Relaxed surfaces of MgCo4P12O36 (P1)

Miller indices refer to the conventional cell with roughly a = 8.5 Å, b = 8.6 Å, c = 8.7 Å, alpha = 91.1°, beta = 90.5°, gamma = 90.1°. A slab's termination, or an adsorbate's site, needn't be the most stable one. Unless it was free, the lattice is the bulk crystal's, which may come from another functional.

A (001) slab (4 Co, 1 Mg, 36 O and 12 P atoms, net moment 14 μB), relaxed in RPBE with the first 39 atoms held:
53
Lattice="8.5668 0 0 0.0326 8.6476 0 0 0 25.1575" pbc="T T F"
O 7.101 8.541 5.96
P 7.292 8.081 7.335
O 7.912 6.529 7.353
O 4.829 4.327 7.559
O 0.457 4.359 8.118
O 5.845 7.778 8.1
O 6.782 2.705 8.184
O 8.146 0.254 8.322
Co 0.082 2.385 8.413
O 2.008 1.85 8.537
P 5.807 3.848 8.546
P 8.21 5.552 8.589
O 4.214 0.656 9.149
O 6.787 5.052 9.145
P 5.219 8.057 9.55
P 2.744 1.111 9.644
O 0.287 6.41 9.709
O 5.169 3.348 9.97
O 4.361 6.906 9.995
O 2.881 4.507 10.078
Co 2.442 6.415 10.06
O 2.007 8.57 10.224
Mg 8.45 8.511 10.316
O 6.348 8.459 10.481
O 8.354 1.945 10.706
O 3.124 2.106 10.841
P 3.811 3.601 10.86
O 7.325 3.953 11.927
O 1.995 6.252 12.04
P 7.946 2.452 12.073
O 4.193 3.857 12.277
O 0.046 7.864 12.428
O 6.345 6.287 12.453
O 7.031 1.549 12.867
O 0.742 2.819 12.87
Co 6.53 8.246 12.944
O 4.568 0.064 13.031
P 0.928 6.732 12.986
P 7.023 5.083 13.079
O 8.525 5.538 13.527
O 2.418 1.187 13.663
P 3.867 0.78 14.19
O 6.305 4.43 14.237
P 1.412 2.359 14.309
Co 4.211 3.982 14.307
O 1.596 7.175 14.366
O 3.834 5.852 14.624
O 2.322 3.534 14.681
O 4.57 2.015 14.762
O 0.446 1.795 15.264
P 2.889 6.849 15.356
O 3.642 8.325 15.35
O 2.449 6.515 16.72

A (001) slab (4 Co, 1 Mg, 36 O and 12 P atoms, net moment 14 μB), relaxed in RPBE with the first 39 atoms held:
53
Lattice="8.5668 0 0 0.0326 8.6476 0 0 0 25.1575" pbc="T T F"
O 2.452 6.521 5.936
P 2.888 6.856 7.302
O 3.629 8.336 7.312
O 0.448 1.814 7.385
O 4.566 2.022 7.902
O 2.319 3.553 7.978
O 3.838 5.862 8.034
P 1.41 2.376 8.345
O 1.589 7.172 8.289
Co 4.212 3.99 8.352
O 6.308 4.433 8.416
P 3.86 0.789 8.474
O 2.41 1.209 8.998
O 8.536 5.521 9.157
O 4.568 0.064 9.627
P 7.023 5.083 9.578
P 0.928 6.732 9.672
Co 6.53 8.246 9.714
O 7.031 1.549 9.791
O 0.742 2.819 9.787
O 6.345 6.287 10.204
O 0.046 7.864 10.229
O 4.193 3.857 10.381
P 7.946 2.452 10.585
O 1.995 6.252 10.618
O 7.325 3.953 10.73
O 3.124 2.106 11.817
P 3.811 3.601 11.798
O 8.354 1.945 11.952
O 6.348 8.459 12.176
Mg 8.45 8.511 12.341
O 2.007 8.57 12.433
O 2.881 4.507 12.58
Co 2.442 6.415 12.597
O 5.169 3.348 12.687
O 4.361 6.906 12.662
O 0.287 6.41 12.948
P 2.744 1.111 13.013
P 5.219 8.057 13.108
O 4.188 0.647 13.532
O 6.777 5.103 13.521
O 2.001 1.858 14.113
P 5.806 3.874 14.105
P 8.209 5.569 14.077
Co 0.085 2.401 14.235
O 8.141 0.27 14.331
O 6.789 2.738 14.465
O 0.449 4.373 14.55
O 5.846 7.787 14.558
O 4.823 4.349 15.09
O 7.923 6.553 15.311
P 7.292 8.099 15.323
O 7.099 8.567 16.695

A (001) slab with H added as an adsorbate (4 Co, 1 H, 1 Mg, 36 O and 12 P atoms, net moment 13 μB), relaxed in RPBE with the first 39 atoms held:
54
Lattice="8.5668 0 0 0.0326 8.6476 0 0 0 25.1575" pbc="T T F"
O 7.101 8.541 5.96
P 7.292 8.081 7.335
O 7.912 6.529 7.353
O 4.829 4.327 7.559
O 0.457 4.359 8.118
O 5.845 7.778 8.1
O 6.782 2.705 8.184
O 8.146 0.254 8.322
Co 0.082 2.385 8.413
O 2.008 1.85 8.537
P 5.807 3.848 8.546
P 8.21 5.552 8.589
O 4.214 0.656 9.149
O 6.787 5.052 9.145
P 5.219 8.057 9.55
P 2.744 1.111 9.644
O 0.287 6.41 9.709
O 5.169 3.348 9.97
O 4.361 6.906 9.995
O 2.881 4.507 10.078
Co 2.442 6.415 10.06
O 2.007 8.57 10.224
Mg 8.45 8.511 10.316
O 6.348 8.459 10.481
O 8.354 1.945 10.706
O 3.124 2.106 10.841
P 3.811 3.601 10.86
O 7.325 3.953 11.927
O 1.995 6.252 12.04
P 7.946 2.452 12.073
O 4.193 3.857 12.277
O 0.046 7.864 12.428
O 6.345 6.287 12.453
O 7.031 1.549 12.867
O 0.742 2.819 12.87
Co 6.53 8.246 12.944
O 4.568 0.064 13.031
P 0.928 6.732 12.986
P 7.023 5.083 13.079
O 2.459 1.233 13.629
O 8.532 5.55 13.553
P 3.896 0.831 14.16
P 1.451 2.403 14.296
Co 4.323 3.917 14.284
O 6.336 4.432 14.259
O 1.579 7.195 14.403
O 2.345 3.586 14.645
O 4.623 1.975 14.835
O 3.828 5.88 14.911
O 0.541 1.789 15.285
P 2.892 6.96 15.309
O 3.585 8.399 15.384
O 2.324 6.733 16.771
H 1.731 7.446 17.074

A (001) slab with C added as an adsorbate (1 C, 4 Co, 1 Mg, 36 O and 12 P atoms, net moment 12 μB), relaxed in RPBE with the first 39 atoms held:
54
Lattice="8.5668 0 0 0.0326 8.6476 0 0 0 25.1575" pbc="T T F"
O 2.452 6.521 5.936
P 2.888 6.856 7.302
O 3.629 8.336 7.312
O 0.448 1.814 7.385
O 4.566 2.022 7.902
O 2.319 3.553 7.978
O 3.838 5.862 8.034
P 1.41 2.376 8.345
O 1.589 7.172 8.289
Co 4.212 3.99 8.352
O 6.308 4.433 8.416
P 3.86 0.789 8.474
O 2.41 1.209 8.998
O 8.536 5.521 9.157
O 4.568 0.064 9.627
P 7.023 5.083 9.578
P 0.928 6.732 9.672
Co 6.53 8.246 9.714
O 7.031 1.549 9.791
O 0.742 2.819 9.787
O 6.345 6.287 10.204
O 0.046 7.864 10.229
O 4.193 3.857 10.381
P 7.946 2.452 10.585
O 1.995 6.252 10.618
O 7.325 3.953 10.73
O 3.124 2.106 11.817
P 3.811 3.601 11.798
O 8.354 1.945 11.952
O 6.348 8.459 12.176
Mg 8.45 8.511 12.341
O 2.007 8.57 12.433
O 2.881 4.507 12.58
Co 2.442 6.415 12.597
O 5.169 3.348 12.687
O 4.361 6.906 12.662
O 0.287 6.41 12.948
P 2.744 1.111 13.013
P 5.219 8.057 13.108
O 4.217 0.652 13.516
O 6.91 4.87 13.524
P 5.556 4.218 13.979
P 8.339 5.546 14.102
O 2.143 1.847 14.19
O 8.188 0.118 14.366
O 0.647 4.424 14.578
O 5.841 7.759 14.572
Co 0.328 2.366 14.674
O 4.603 4.905 14.84
O 6.102 2.836 15.054
C 7.287 2.555 15.202
O 7.851 6.428 15.335
P 7.285 8.01 15.327
O 7.088 8.473 16.707

A (001) slab with C added as an adsorbate (1 C, 4 Co, 1 Mg, 36 O and 12 P atoms, net moment 12 μB), relaxed in RPBE with the first 39 atoms held:
54
Lattice="8.5668 0 0 0.0326 8.6476 0 0 0 25.1575" pbc="T T F"
O 7.101 8.541 5.96
P 7.292 8.081 7.335
O 7.912 6.529 7.353
O 4.829 4.327 7.559
O 0.457 4.359 8.118
O 5.845 7.778 8.1
O 6.782 2.705 8.184
O 8.146 0.254 8.322
Co 0.082 2.385 8.413
O 2.008 1.85 8.537
P 5.807 3.848 8.546
P 8.21 5.552 8.589
O 4.214 0.656 9.149
O 6.787 5.052 9.145
P 5.219 8.057 9.55
P 2.744 1.111 9.644
O 0.287 6.41 9.709
O 5.169 3.348 9.97
O 4.361 6.906 9.995
O 2.881 4.507 10.078
Co 2.442 6.415 10.06
O 2.007 8.57 10.224
Mg 8.45 8.511 10.316
O 6.348 8.459 10.481
O 8.354 1.945 10.706
O 3.124 2.106 10.841
P 3.811 3.601 10.86
O 7.325 3.953 11.927
O 1.995 6.252 12.04
P 7.946 2.452 12.073
O 4.193 3.857 12.277
O 0.046 7.864 12.428
O 6.345 6.287 12.453
O 7.031 1.549 12.867
O 0.742 2.819 12.87
Co 6.53 8.246 12.944
O 4.568 0.064 13.031
P 0.928 6.732 12.986
P 7.023 5.083 13.079
O 8.529 5.536 13.527
O 2.421 1.189 13.658
P 3.869 0.785 14.188
O 6.309 4.427 14.24
P 1.415 2.362 14.304
Co 4.219 3.984 14.309
O 1.599 7.18 14.363
C 6.805 8.128 14.483
O 3.835 5.854 14.625
O 2.324 3.536 14.679
O 4.573 2.021 14.759
O 0.455 1.793 15.264
O 3.645 8.332 15.35
P 2.891 6.853 15.355
O 2.448 6.526 16.719

A (001) slab with C added as an adsorbate (1 C, 4 Co, 1 Mg, 36 O and 12 P atoms, net moment 11.9 μB), relaxed in RPBE with the first 39 atoms held:
54
Lattice="8.5668 0 0 0.0326 8.6476 0 0 0 25.1575" pbc="T T F"
O 2.452 6.521 5.936
P 2.888 6.856 7.302
O 3.629 8.336 7.312
O 0.448 1.814 7.385
O 4.566 2.022 7.902
O 2.319 3.553 7.978
O 3.838 5.862 8.034
P 1.41 2.376 8.345
O 1.589 7.172 8.289
Co 4.212 3.99 8.352
O 6.308 4.433 8.416
P 3.86 0.789 8.474
O 2.41 1.209 8.998
O 8.536 5.521 9.157
O 4.568 0.064 9.627
P 7.023 5.083 9.578
P 0.928 6.732 9.672
Co 6.53 8.246 9.714
O 7.031 1.549 9.791
O 0.742 2.819 9.787
O 6.345 6.287 10.204
O 0.046 7.864 10.229
O 4.193 3.857 10.381
P 7.946 2.452 10.585
O 1.995 6.252 10.618
O 7.325 3.953 10.73
O 3.124 2.106 11.817
P 3.811 3.601 11.798
O 8.354 1.945 11.952
O 6.348 8.459 12.176
Mg 8.45 8.511 12.341
O 2.007 8.57 12.433
O 2.881 4.507 12.58
Co 2.442 6.415 12.597
O 5.169 3.348 12.687
O 4.361 6.906 12.662
O 0.287 6.41 12.948
P 2.744 1.111 13.013
P 5.219 8.057 13.108
O 4.202 0.64 13.517
O 6.803 5.071 13.516
O 2.041 1.841 14.134
P 5.822 3.844 14.115
P 8.226 5.535 14.069
O 8.158 0.247 14.349
O 6.761 2.685 14.473
O 0.499 4.372 14.545
O 5.852 7.777 14.563
Co 0.103 2.335 14.733
O 4.839 4.367 15.079
O 7.918 6.526 15.313
P 7.298 8.058 15.316
C 0.21 2.142 16.281
O 7.129 8.551 16.693

A (001) slab with C added as an adsorbate (1 C, 4 Co, 1 Mg, 36 O and 12 P atoms, net moment 12 μB), relaxed in RPBE with the first 39 atoms held:
54
Lattice="8.5668 0 0 0.0326 8.6476 0 0 0 25.1575" pbc="T T F"
O 2.452 6.521 5.936
P 2.888 6.856 7.302
O 3.629 8.336 7.312
O 0.448 1.814 7.385
O 4.566 2.022 7.902
O 2.319 3.553 7.978
O 3.838 5.862 8.034
P 1.41 2.376 8.345
O 1.589 7.172 8.289
Co 4.212 3.99 8.352
O 6.308 4.433 8.416
P 3.86 0.789 8.474
O 2.41 1.209 8.998
O 8.536 5.521 9.157
O 4.568 0.064 9.627
P 7.023 5.083 9.578
P 0.928 6.732 9.672
Co 6.53 8.246 9.714
O 7.031 1.549 9.791
O 0.742 2.819 9.787
O 6.345 6.287 10.204
O 0.046 7.864 10.229
O 4.193 3.857 10.381
P 7.946 2.452 10.585
O 1.995 6.252 10.618
O 7.325 3.953 10.73
O 3.124 2.106 11.817
P 3.811 3.601 11.798
O 8.354 1.945 11.952
O 6.348 8.459 12.176
Mg 8.45 8.511 12.341
O 2.007 8.57 12.433
O 2.881 4.507 12.58
Co 2.442 6.415 12.597
O 5.169 3.348 12.687
O 4.361 6.906 12.662
O 0.287 6.41 12.948
P 2.744 1.111 13.013
P 5.219 8.057 13.108
O 4.19 0.642 13.537
O 6.761 5.123 13.539
O 2.017 1.855 14.123
P 8.187 5.564 14.064
Co 0.07 2.412 14.213
P 5.734 3.86 14.197
O 8.139 0.266 14.333
C 2.662 6.4 14.362
O 6.768 2.734 14.509
O 0.44 4.377 14.55
O 5.844 7.779 14.563
O 7.93 6.554 15.316
P 7.297 8.093 15.321
O 2.835 6.403 15.491
O 7.094 8.556 16.696

A (001) slab with N added as an adsorbate (4 Co, 1 Mg, 1 N, 36 O and 12 P atoms, net moment 12.3 μB), relaxed in RPBE with the first 39 atoms held:
54
Lattice="8.5668 0 0 0.0326 8.6476 0 0 0 25.1575" pbc="T T F"
O 2.452 6.521 5.936
P 2.888 6.856 7.302
O 3.629 8.336 7.312
O 0.448 1.814 7.385
O 4.566 2.022 7.902
O 2.319 3.553 7.978
O 3.838 5.862 8.034
P 1.41 2.376 8.345
O 1.589 7.172 8.289
Co 4.212 3.99 8.352
O 6.308 4.433 8.416
P 3.86 0.789 8.474
O 2.41 1.209 8.998
O 8.536 5.521 9.157
O 4.568 0.064 9.627
P 7.023 5.083 9.578
P 0.928 6.732 9.672
Co 6.53 8.246 9.714
O 7.031 1.549 9.791
O 0.742 2.819 9.787
O 6.345 6.287 10.204
O 0.046 7.864 10.229
O 4.193 3.857 10.381
P 7.946 2.452 10.585
O 1.995 6.252 10.618
O 7.325 3.953 10.73
O 3.124 2.106 11.817
P 3.811 3.601 11.798
O 8.354 1.945 11.952
O 6.348 8.459 12.176
Mg 8.45 8.511 12.341
O 2.007 8.57 12.433
O 2.881 4.507 12.58
Co 2.442 6.415 12.597
O 5.169 3.348 12.687
O 4.361 6.906 12.662
O 0.287 6.41 12.948
P 2.744 1.111 13.013
P 5.219 8.057 13.108
O 4.203 0.641 13.522
O 6.803 5.062 13.511
O 2.044 1.859 14.125
P 5.845 3.827 14.095
P 8.226 5.537 14.065
O 8.163 0.234 14.356
O 6.804 2.641 14.385
O 0.497 4.358 14.527
O 5.853 7.769 14.564
Co 0.078 2.364 14.734
O 4.902 4.288 15.125
O 7.916 6.511 15.315
P 7.297 8.052 15.317
N 0.238 2.139 16.247
O 7.119 8.539 16.697

A (001) slab with N added as an adsorbate (4 Co, 1 Mg, 1 N, 36 O and 12 P atoms, net moment 11.2 μB), relaxed in RPBE with the first 39 atoms held:
54
Lattice="8.5668 0 0 0.0326 8.6476 0 0 0 25.1575" pbc="T T F"
O 2.452 6.521 5.936
P 2.888 6.856 7.302
O 3.629 8.336 7.312
O 0.448 1.814 7.385
O 4.566 2.022 7.902
O 2.319 3.553 7.978
O 3.838 5.862 8.034
P 1.41 2.376 8.345
O 1.589 7.172 8.289
Co 4.212 3.99 8.352
O 6.308 4.433 8.416
P 3.86 0.789 8.474
O 2.41 1.209 8.998
O 8.536 5.521 9.157
O 4.568 0.064 9.627
P 7.023 5.083 9.578
P 0.928 6.732 9.672
Co 6.53 8.246 9.714
O 7.031 1.549 9.791
O 0.742 2.819 9.787
O 6.345 6.287 10.204
O 0.046 7.864 10.229
O 4.193 3.857 10.381
P 7.946 2.452 10.585
O 1.995 6.252 10.618
O 7.325 3.953 10.73
O 3.124 2.106 11.817
P 3.811 3.601 11.798
O 8.354 1.945 11.952
O 6.348 8.459 12.176
Mg 8.45 8.511 12.341
O 2.007 8.57 12.433
O 2.881 4.507 12.58
Co 2.442 6.415 12.597
O 5.169 3.348 12.687
O 4.361 6.906 12.662
O 0.287 6.41 12.948
P 2.744 1.111 13.013
P 5.219 8.057 13.108
O 4.212 0.65 13.525
O 6.911 4.88 13.517
P 5.602 4.135 14.019
P 8.318 5.534 14.083
O 2.085 1.828 14.171
O 8.178 0.199 14.377
O 0.62 4.381 14.534
Co 0.228 2.413 14.579
O 5.86 7.76 14.565
O 4.643 4.836 14.867
O 6.153 2.788 14.988
O 7.895 6.45 15.313
P 7.297 8.03 15.329
N 7.355 2.553 15.419
O 7.102 8.444 16.722

A (001) slab with N added as an adsorbate (4 Co, 1 Mg, 1 N, 36 O and 12 P atoms, net moment 12.5 μB), relaxed in RPBE with the first 39 atoms held:
54
Lattice="8.5668 0 0 0.0326 8.6476 0 0 0 25.1575" pbc="T T F"
O 7.101 8.541 5.96
P 7.292 8.081 7.335
O 7.912 6.529 7.353
O 4.829 4.327 7.559
O 0.457 4.359 8.118
O 5.845 7.778 8.1
O 6.782 2.705 8.184
O 8.146 0.254 8.322
Co 0.082 2.385 8.413
O 2.008 1.85 8.537
P 5.807 3.848 8.546
P 8.21 5.552 8.589
O 4.214 0.656 9.149
O 6.787 5.052 9.145
P 5.219 8.057 9.55
P 2.744 1.111 9.644
O 0.287 6.41 9.709
O 5.169 3.348 9.97
O 4.361 6.906 9.995
O 2.881 4.507 10.078
Co 2.442 6.415 10.06
O 2.007 8.57 10.224
Mg 8.45 8.511 10.316
O 6.348 8.459 10.481
O 8.354 1.945 10.706
O 3.124 2.106 10.841
P 3.811 3.601 10.86
O 7.325 3.953 11.927
O 1.995 6.252 12.04
P 7.946 2.452 12.073
O 4.193 3.857 12.277
O 0.046 7.864 12.428
O 6.345 6.287 12.453
O 7.031 1.549 12.867
O 0.742 2.819 12.87
Co 6.53 8.246 12.944
O 4.568 0.064 13.031
P 0.928 6.732 12.986
P 7.023 5.083 13.079
O 8.531 5.533 13.521
O 2.428 1.185 13.658
P 3.878 0.784 14.195
O 6.309 4.427 14.239
P 1.414 2.352 14.303
Co 4.213 3.984 14.312
O 1.601 7.179 14.361
N 6.766 8.079 14.467
O 3.831 5.847 14.629
O 2.316 3.527 14.69
O 4.57 2.025 14.767
O 0.448 1.775 15.254
P 2.889 6.854 15.355
O 3.644 8.329 15.353
O 2.445 6.521 16.719

A (001) slab with N added as an adsorbate (4 Co, 1 Mg, 1 N, 36 O and 12 P atoms, net moment 11.1 μB), relaxed in RPBE with the first 39 atoms held:
54
Lattice="8.5668 0 0 0.0326 8.6476 0 0 0 25.1575" pbc="T T F"
O 7.101 8.541 5.96
P 7.292 8.081 7.335
O 7.912 6.529 7.353
O 4.829 4.327 7.559
O 0.457 4.359 8.118
O 5.845 7.778 8.1
O 6.782 2.705 8.184
O 8.146 0.254 8.322
Co 0.082 2.385 8.413
O 2.008 1.85 8.537
P 5.807 3.848 8.546
P 8.21 5.552 8.589
O 4.214 0.656 9.149
O 6.787 5.052 9.145
P 5.219 8.057 9.55
P 2.744 1.111 9.644
O 0.287 6.41 9.709
O 5.169 3.348 9.97
O 4.361 6.906 9.995
O 2.881 4.507 10.078
Co 2.442 6.415 10.06
O 2.007 8.57 10.224
Mg 8.45 8.511 10.316
O 6.348 8.459 10.481
O 8.354 1.945 10.706
O 3.124 2.106 10.841
P 3.811 3.601 10.86
O 7.325 3.953 11.927
O 1.995 6.252 12.04
P 7.946 2.452 12.073
O 4.193 3.857 12.277
O 0.046 7.864 12.428
O 6.345 6.287 12.453
O 7.031 1.549 12.867
O 0.742 2.819 12.87
Co 6.53 8.246 12.944
O 4.568 0.064 13.031
P 0.928 6.732 12.986
P 7.023 5.083 13.079
O 8.531 5.528 13.531
O 2.414 1.191 13.676
P 3.907 0.766 14.21
P 1.498 2.417 14.262
Co 4.328 4.019 14.302
O 6.354 4.41 14.262
O 1.576 7.194 14.369
O 2.356 3.575 14.732
O 3.848 5.888 14.691
N 6.892 8.213 14.661
O 4.576 1.991 14.814
P 2.87 6.843 15.387
O 3.621 8.347 15.372
O 7.235 0.133 15.584
O 2.357 6.593 16.742

A (001) slab (8 Co, 2 Mg, 72 O and 24 P atoms, net moment 28 μB), relaxed in r2SCAN with the first 63 atoms held:
106
Lattice="8.3903 0 0 0.0137 8.4616 0 0 0 33.4308" pbc="T T F"
Mg 8.358 8.261 11.437
O 8.278 1.921 11.613
O 6.308 8.269 11.636
O 3.079 2.04 12.007
P 3.715 3.519 12.01
O 7.243 3.898 12.836
P 7.855 2.432 12.969
O 2.053 6.151 13.082
O 4.099 3.794 13.409
O 6.249 6.153 13.386
O 0.109 7.725 13.445
O 6.935 1.543 13.725
O 0.798 2.767 13.762
Co 6.422 8.089 13.799
O 4.482 0.04 13.937
P 6.922 4.974 14
P 0.971 6.599 13.986
O 0.013 5.399 14.435
O 2.376 1.163 14.637
P 3.845 0.748 15.088
P 1.472 2.383 15.151
O 6.271 4.293 15.155
O 1.552 6.999 15.403
Co 4.307 3.884 15.465
O 2.33 3.508 15.598
O 3.804 5.792 15.551
O 4.55 1.929 15.67
O 6.825 7.943 15.766
O 0.408 1.868 16.057
P 2.886 6.716 16.272
O 3.55 8.179 16.266
O 7.729 6.106 17.162
P 7.106 7.574 17.158
O 4.628 4.01 17.452
O 2.448 6.445 17.665
O 5.72 7.343 17.914
Co 0.094 2.021 17.973
O 6.568 2.397 17.981
O 0.434 4 17.996
O 7.986 8.443 18.029
O 2.045 1.597 18.287
P 5.661 3.514 18.391
P 8.033 5.169 18.42
O 6.575 4.751 18.888
O 4.172 0.428 18.98
P 2.707 0.876 19.408
P 5.121 7.649 19.353
O 0.221 6.051 19.505
Co 2.371 6.086 19.706
O 5.006 3.088 19.772
O 2.733 4.19 19.845
O 4.297 6.514 19.812
Mg 8.308 8.065 20.044
O 1.963 8.153 19.956
O 8.228 1.725 20.219
O 6.257 8.074 20.243
O 3.029 1.844 20.614
P 3.665 3.323 20.616
O 7.192 3.702 21.442
P 7.805 2.236 21.575
O 2.003 5.955 21.689
O 4.049 3.599 22.015
O 6.199 5.957 21.993
O 7.137 8.439 7.121
O 7.852 6.423 8.503
P 7.292 7.953 8.469
O 4.714 4.313 8.818
O 0.488 4.245 9.238
O 5.864 7.708 9.221
O 6.646 2.679 9.412
O 8.127 0.274 9.482
Co 0.132 2.328 9.562
O 2.067 1.856 9.683
P 8.124 5.441 9.713
P 5.703 3.819 9.757
O 4.243 0.707 10.309
O 6.707 5.031 10.278
P 5.221 7.918 10.629
P 2.773 1.104 10.762
O 0.423 6.271 10.797
O 4.335 6.766 10.963
O 5.069 3.361 11.179
Co 2.481 6.27 11.221
O 2.756 4.378 11.251
O 2.053 8.35 11.283
O 0.04 7.516 22.076
O 6.869 1.341 22.319
Co 6.361 7.902 22.285
O 0.736 2.535 22.378
P 6.86 4.769 22.626
P 0.93 6.397 22.62
O 4.54 8.39 22.645
O 8.337 5.212 23.083
O 2.368 0.968 23.263
O 6.157 4.094 23.749
P 3.803 0.6 23.78
P 1.347 2.125 23.834
Co 4.12 3.724 23.942
O 1.564 6.808 23.992
O 2.223 3.292 24.215
O 3.78 5.535 24.24
O 4.456 1.835 24.359
O 0.344 1.565 24.72
O 3.576 7.969 24.909
P 2.841 6.522 24.965
O 2.427 6.199 26.313

A (10-1) slab (8 Co, 2 Mg, 72 O and 24 P atoms, net moment 28 μB), relaxed in r2SCAN with the first 39 atoms held:
106
Lattice="8.4617 0 0 -0.1824 11.9846 0 0 0 26.753" pbc="T T F"
O 1.363 3.975 11.166
O 4.957 9.945 11.219
O 7.548 8.648 11.28
O 2.117 0.07 11.483
O 5.994 5.619 11.551
Mg 8.274 11.977 11.655
O 2.604 9.291 11.848
P 0.951 5.321 11.908
O 6.35 2.627 12.01
Co 4.087 5.91 11.974
O 2.133 6.228 12.008
O 6.261 11.804 12.251
P 5.378 10.623 12.591
P 7.781 9.069 12.801
O 0.19 10.306 12.826
O 0.086 1.353 13.185
O 0.243 4.939 13.167
O 6.314 9.508 13.247
Co 2.23 10.62 13.23
O 3.997 4.289 13.255
O 2.241 2.574 13.5
O 4.21 10.871 13.456
O 4.499 7.054 13.599
O 8.15 7.874 13.568
Co 6.481 1.46 13.655
O 4.587 1.813 13.82
P 3.721 3.017 13.953
P 1.272 1.486 14.109
O 1.993 0.219 14.413
Co 8.296 6.18 14.647
O 6.36 5.766 14.813
O 2.078 9.463 14.789
P 5.181 6.676 14.869
O 6.913 2.876 14.963
O 6.841 0.047 15.13
O 1.75 6.492 15.075
O 0.827 2.198 15.459
O 3.488 3.345 15.504
O 5.609 8.019 15.631
O 3.951 10.211 7.16
O 8.181 7.646 7.261
O 2.117 8.492 7.41
O 4.366 1.462 7.544
O 4.551 7.79 7.747
Co 6.382 7.548 7.922
P 3.588 8.989 7.855
P 0.992 7.595 8.118
O 6.342 0.109 8.574
O 1.51 6.339 8.623
P 5.087 0.966 8.694
O 2.119 3.641 8.718
Co 8.214 0.389 8.815
O 6.648 9.111 8.986
O 1.658 0.629 9.066
O 6.636 6.11 9.107
O 0.641 8.602 9.376
O 3.336 9.299 9.439
O 5.581 2.223 9.626
O 4.074 0.233 9.792
P 7.826 9.325 9.873
P 2.561 3.719 10.096
O 7.229 3.945 10.06
O 8.141 10.783 10.085
P 2.628 0.758 10.213
O 7.911 1.561 10.372
P 6.939 5.469 10.422
O 3.699 4.632 10.541
P 6.759 2.538 10.597
O 2.95 2.24 10.65
O 8.363 5.983 10.9
O 4.277 7.548 10.925
P 3.726 8.931 10.913
P 8.049 3.125 15.884
O 4.096 6.033 15.904
O 0.033 4.563 16.024
O 7.232 9.79 16.054
P 2.644 6.571 16.248
P 2.58 9.491 16.183
O 7.918 7.405 16.446
O 3.819 10.29 16.427
P 6.998 11.329 16.412
O 4.617 1.452 16.679
O 2.968 8.039 16.675
P 6.761 8.391 16.71
P 4.007 2.791 16.882
O -0.018 11.786 16.918
O 5.168 3.802 17.241
O 1.431 9.797 17.202
O 7.78 2.602 17.351
O 2.088 5.917 17.505
O 6.013 11.477 17.548
Co 4.128 11.777 17.498
Mg 8.337 5.835 17.613
O 2.885 2.883 17.864
O 2.477 0.004 17.955
P 1.016 11.148 18.016
O 6.25 8.534 18.06
O 6.467 5.655 18.212
P 5.6 4.523 18.615
Co 2.465 4.471 18.837
P 8.05 3.014 18.908
O 0.43 4.321 18.871
O 6.534 3.432 19.327
O 0.388 10.791 19.269
O 4.352 4.748 19.411
O 0.084 1.907 19.69

A (010) slab (8 Co, 2 Mg, 72 O and 24 P atoms, net moment 28 μB), relaxed in r2SCAN with the first 54 atoms held:
106
Lattice="8.3903 0 0 0.0502 8.6085 0 0 0 31.4713" pbc="T T F"
O 8.086 2.23 11.603
O 4.596 6.322 11.569
O 4.286 1.289 12.071
P 3.959 5.187 12.303
P 2.821 0.871 12.529
O 2.49 5.647 12.707
O 7.049 6.568 13.066
O 2.159 2.008 13.224
O 8.342 0.08 13.396
O 0.522 4.244 13.444
O 4.664 4.633 13.497
O 3.193 8.296 13.524
Co 0.208 2.332 13.64
P 1.586 5.161 13.939
P 7.969 7.344 13.937
O 6.682 2.333 14.017
O 0.912 6.559 14.291
O 5.12 0.557 14.749
P 3.829 8.327 15.003
P 5.775 1.948 15.143
O 2.444 4.74 15.073
O 4.213 6.935 15.31
Co 4.421 4.882 15.446
O 7.357 7.51 15.401
O 0.548 2.354 15.619
O 4.742 2.898 15.617
O 6.385 5.201 15.848
O 2.847 0.51 15.852
O 6.689 1.479 16.391
P 7.036 6.371 16.502
P 8.147 1.957 16.798
O 0.127 5.946 16.938
O 3.918 4.839 17.355
Co 2.485 0.692 17.744
O 0.335 0.892 17.705
O 7.843 3.235 17.706
O 6.363 7.012 17.668
O 2.167 7.315 17.658
O 2.562 2.741 18.057
P 1.085 6.422 18.127
O 4.411 0.596 18.174
P 3 4.139 18.296
O 1.666 5.015 18.559
O 5.834 2.512 18.96
P 7.22 3.273 19.174
O 0.223 6.988 19.24
P 5.235 1.08 19.299
O 6.94 4.673 19.511
Co 6.536 6.643 19.613
O 6.371 0.201 19.743
Mg 0.032 0.399 19.73
O 2.077 0.489 19.816
O 3.664 4.179 19.758
O 4.61 6.514 20.028
O 6.568 6.721 6.801
O 0.428 1.713 7.075
P 7.096 7.173 8.071
O 7.043 0.19 8.183
P 8.19 1.317 8.314
O 0.224 6.619 8.305
O 3.997 4.592 8.79
O 7.555 2.608 9.096
O 6.352 6.728 9.348
O 2.405 7.327 9.291
O 0.618 0.688 9.443
Co 2.556 0.679 9.47
O 2.503 2.627 9.587
P 1.187 6.493 9.572
O 4.463 0.53 9.655
P 3.01 4.056 9.71
O 1.622 4.975 9.752
P 7.235 3.007 10.602
O 5.763 2.418 10.69
O 7.137 4.466 10.8
O 0.317 6.863 10.78
P 5.243 0.945 10.852
Co 6.561 6.388 11.115
O 6.368 0.032 11.26
Mg 0.032 0.22 11.329
O 3.545 4.058 11.261
O 2.07 0.272 11.391
O 8.08 2.429 20.074
O 4.317 1.456 20.549
P 3.964 5.372 20.756
P 2.844 1.034 21
O 2.51 5.809 21.23
O 7.094 6.849 21.399
O 0.008 0.343 21.744
O 2.248 2.198 21.717
O 4.722 4.771 21.91
Co 0.3 2.445 22.041
O 0.522 4.398 22.048
O 3.231 8.486 22.031
P 7.876 7.69 22.44
P 1.513 5.43 22.466
O 0.853 6.813 22.71
O 6.892 2.55 23.035
O 4.919 1.046 23.387
P 5.544 2.407 23.58
P 3.616 8.599 23.603
O 2.36 5.073 23.657
Co 4.248 5.365 23.717
O 7.195 7.894 23.72
O 4.251 7.293 23.932
O 4.836 3.458 24.328
O 2.585 0.68 24.417
